Relaxed structures: AlAs0.75P0.25/Ge on Ge(110)

Each layer is strained to the substrate's lattice, and an alloy is one quasirandom cell.

A superlattice of the two layers (Al32As24Ge64P8), relaxed in r2SCAN:
128
Lattice="7.9903 0 0 0 11.3 0 0 0 31.7974" pbc="T T T"
As 1.997 4.186 1.005
As 5.994 4.187 1.023
Al 3.996 5.611 0.987
Al 7.989 5.615 0.994
As 1.997 9.838 1.021
As 5.993 9.84 1.005
Al 3.997 11.272 1.004
Al 7.987 11.271 0.992
As 4.005 1.346 3.04
As 7.98 1.348 3.02
Al 1.999 2.744 2.993
Al 5.991 2.785 3.048
As 4.003 6.964 3.025
As 7.982 6.965 3.039
Al 2.001 8.37 2.994
Al 5.989 8.384 2.981
As 2.004 4.178 4.978
P 5.985 4.174 4.992
Al 4.037 5.562 5.03
Al 7.947 5.55 5.041
As 2.007 9.796 4.979
As 5.983 9.796 4.977
Al 0 11.198 4.984
Al 3.995 11.236 5.037
P 4.004 1.348 6.947
As 7.983 1.351 6.939
Al 2.041 2.707 6.93
Al 5.951 2.742 6.898
P 4.002 6.978 6.943
P 7.984 6.976 6.946
Al 1.997 8.31 6.928
Al 5.993 8.318 6.933
As 2.004 4.175 8.882
As 5.986 4.173 8.885
Al 3.998 5.599 8.877
Al 7.988 5.59 8.872
As 2.006 9.801 8.88
As 5.984 9.801 8.88
Al 4.001 11.248 8.873
Al 7.984 11.213 8.909
As 4.003 1.347 10.899
As 7.982 1.349 10.9
Al 2 2.76 10.877
Al 5.989 2.795 10.914
As 4.001 6.974 10.903
As 7.984 6.974 10.902
Al 2.004 8.389 10.881
Al 5.986 8.398 10.876
As 2.003 4.173 12.863
P 5.985 4.17 12.854
Al 7.947 5.543 12.911
Al 4.037 5.552 12.907
As 2.007 9.794 12.867
As 5.984 9.794 12.869
Al 0 11.191 12.871
Al 3.996 11.229 12.908
P 4.004 1.358 14.812
As 7.983 1.375 14.813
Al 2.049 2.733 14.836
Al 5.943 2.773 14.785
P 4.003 6.985 14.819
P 7.982 6.984 14.814
Al 1.997 8.325 14.83
Al 5.993 8.338 14.843
Ge 5.983 4.268 16.742
Ge 2.003 9.889 16.743
Ge 3.998 0.029 16.798
Ge 2.008 4.267 16.757
Ge 0 5.679 16.805
Ge 3.996 5.697 16.822
Ge 5.988 9.89 16.757
Ge 7.988 11.297 16.847
Ge 0.001 1.505 18.783
Ge 3.994 1.509 18.765
Ge 1.997 2.93 18.8
Ge 5.993 2.927 18.786
Ge 0.001 7.164 18.768
Ge 3.994 7.167 18.785
Ge 2.001 8.584 18.806
Ge 5.99 8.58 18.812
Ge 0 0.094 20.788
Ge 3.996 0.092 20.772
Ge 1.997 4.322 20.804
Ge 5.994 4.322 20.794
Ge 0.001 5.739 20.769
Ge 3.995 5.735 20.776
Ge 1.996 9.979 20.806
Ge 5.994 9.979 20.808
Ge 0 1.503 22.787
Ge 3.995 1.502 22.777
Ge 1.998 2.915 22.801
Ge 5.993 2.916 22.797
Ge 0 7.15 22.775
Ge 3.996 7.149 22.778
Ge 1.998 8.564 22.799
Ge 5.992 8.564 22.8
Ge 0 0.09 24.783
Ge 3.996 0.091 24.778
Ge 1.998 4.328 24.796
Ge 5.992 4.328 24.796
Ge 0 5.741 24.778
Ge 3.995 5.741 24.779
Ge 1.998 9.977 24.797
Ge 5.993 9.977 24.796
Ge 0 1.505 26.776
Ge 3.995 1.505 26.776
Ge 1.998 2.918 26.796
Ge 5.993 2.919 26.8
Ge 0 7.153 26.776
Ge 3.995 7.153 26.776
Ge 1.998 8.567 26.798
Ge 5.993 8.567 26.796
Ge 0 0.107 28.775
Ge 3.996 0.106 28.779
Ge 1.997 4.343 28.791
Ge 5.993 4.343 28.8
Ge 0 5.758 28.78
Ge 3.995 5.757 28.779
Ge 1.997 9.994 28.792
Ge 5.993 9.993 28.789
Ge 5.994 2.849 30.746
Ge 1.997 2.851 30.732
Ge 1.998 8.508 30.739
Ge 5.993 8.504 30.733
Ge 0.002 1.44 30.818
Ge 3.993 1.441 30.825
Ge 0.001 7.096 30.824
Ge 3.994 7.096 30.821
